Relaxed structures: Fm-3m NaCl(100) on F-43m ZnS(100)

2 cells of NaCl(100) on 2 of ZnS(100), with [010] along [001]; the film is strained by −3.3% and −3.3% in the plane and +1.5% along its normal. The learned potential PET-MAD placed the film on the substrate, for up to three pairs of terminations. DFT then relaxed up to 6 Å on each side of the interface, with the rest of the substrate held and the rest of the film rigid, and the same atoms of each slab alone.

The interface (14 Cl, 14 Na, 14 S and 14 Zn atoms), relaxed in r2SCAN+rVV10:
56
Lattice="3.7975 3.7975 0 -3.7975 3.7975 0 0 0 50.4" pbc="T T F"
Zn 1.893 1.901 7.136
S -0.215 1.901 7.336
S 0.205 5.699 7.332
Zn -0.002 0.001 8.723
Zn -0.002 3.801 8.723
S -1.901 3.815 10.075
S 1.896 3.783 10.073
Zn -1.898 1.899 11.413
Zn 1.899 1.901 11.434
S 0 1.899 12.756
S 0 5.696 12.756
Zn 0 0 14.099
Zn 0 3.797 14.099
S -1.899 3.798 15.442
S 1.899 3.797 15.442
Zn -1.899 1.899 16.784
Zn 1.899 1.899 16.784
S 0 1.899 18.127
S 0 5.696 18.127
Zn -3.788 3.797 19.475
Zn -0.005 3.797 19.461
S -1.886 3.796 20.815
S 1.891 3.796 20.795
Zn 1.896 1.914 22.156
Zn 1.896 5.678 22.157
S 0.006 1.706 23.518
S 0.006 5.886 23.518
Zn -0.12 3.796 24.056
Cl -1.587 3.797 26.274
Na 0.16 1.718 26.362
Cl 1.902 3.797 26.371
Na 0.16 5.877 26.361
Cl 0.173 1.857 29.157
Na -1.677 3.799 29.158
Na 2.026 3.799 29.152
Cl 0.173 5.741 29.157
Na 0.176 1.901 31.977
Cl -1.723 3.8 31.977
Cl 2.075 3.8 31.977
Na 0.176 5.698 31.977
Cl 0.176 1.901 34.793
Na -1.723 3.8 34.793
Na 2.075 3.8 34.793
Cl 0.176 5.698 34.793
Na 0.176 1.901 37.609
Cl -1.723 3.8 37.609
Cl 2.075 3.8 37.609
Na 0.176 5.698 37.609
Cl 0.182 1.902 40.411
Na -1.713 3.804 40.443
Na 2.084 3.804 40.443
Cl 0.182 5.7 40.411
Na 0.179 1.901 43.181
Na 0.179 5.698 43.181
Cl -1.719 3.799 43.299
Cl 2.078 3.799 43.299

The strained slab of Fm-3m NaCl(100) alone (14 Cl and 14 Na atoms), relaxed in r2SCAN+rVV10:
28
Lattice="3.7975 3.7975 0 -3.7975 3.7975 0 0 0 30.24" pbc="T T F"
Cl -1.706 3.8 6.62
Cl 2.089 3.798 6.618
Na 0.191 1.9 6.744
Na 0.194 5.7 6.741
Cl 0.189 1.901 9.502
Na -1.707 3.803 9.459
Na 2.087 3.799 9.459
Cl 0.19 5.7 9.497
Na 0.19 1.904 12.3
Cl -1.709 3.802 12.3
Cl 2.089 3.802 12.3
Na 0.19 5.701 12.3
Cl 0.19 1.904 15.116
Na -1.709 3.802 15.116
Na 2.089 3.802 15.116
Cl 0.19 5.701 15.116
Na 0.19 1.904 17.932
Cl -1.709 3.802 17.932
Cl 2.089 3.802 17.932
Na 0.19 5.701 17.932
Cl 0.196 1.905 20.733
Cl 0.196 5.703 20.733
Na -1.699 3.807 20.766
Na 2.098 3.807 20.766
Na 0.194 1.904 23.504
Na 0.194 5.701 23.504
Cl -1.705 3.801 23.622
Cl 2.093 3.801 23.622

The interface (14 Cl, 14 Na, 14 S and 14 Zn atoms), relaxed in r2SCAN+rVV10:
56
Lattice="3.7975 3.7975 0 -3.7975 3.7975 0 0 0 53.76" pbc="T T F"
S -0.004 1.899 7.398
Zn -0.004 0.452 9.008
Zn -0.002 3.349 9.006
S -1.901 3.801 10.27
S 1.893 3.801 10.271
Zn -1.876 5.699 11.624
Zn 1.87 5.699 11.625
S -0.003 1.899 12.951
S -0.003 5.697 12.98
Zn 0 0 14.306
Zn 0 3.797 14.306
S -1.899 3.798 15.649
S 1.899 3.797 15.649
Zn -1.899 1.899 16.992
Zn 1.899 1.899 16.992
S 0 1.899 18.334
S 0 5.696 18.334
Zn 0 0 19.677
Zn 0 3.797 19.677
S -1.899 3.807 21.026
S 1.899 3.794 21.006
Zn 1.899 5.678 22.338
Zn 1.899 1.928 22.367
S -0.013 1.884 23.705
S 0.013 5.682 23.706
Zn -3.354 3.76 24.975
Zn -0.443 3.76 24.975
S -1.898 4.013 26.56
Cl -0.019 1.391 29.393
Cl 0.02 5.188 29.395
Na -1.899 3.296 29.459
Na 1.899 3.269 29.52
Na -0.005 1.396 32.228
Na 0.006 5.194 32.23
Cl -1.898 3.3 32.254
Cl 1.899 3.29 32.271
Cl 0.001 1.397 35.069
Na -1.898 3.296 35.069
Na 1.899 3.296 35.069
Cl 0.001 5.195 35.069
Na 0.001 1.397 37.885
Cl -1.898 3.296 37.885
Cl 1.899 3.296 37.885
Na 0.001 5.195 37.885
Cl 0.001 1.397 40.702
Na -1.898 3.296 40.702
Na 1.899 3.296 40.702
Cl 0.001 5.195 40.702
Na 0.01 1.402 43.535
Cl -1.893 3.297 43.503
Cl 1.905 3.297 43.503
Na 0.01 5.199 43.535
Na -1.895 3.296 46.273
Na 1.903 3.296 46.273
Cl 0.004 1.396 46.392
Cl 0.004 5.194 46.392
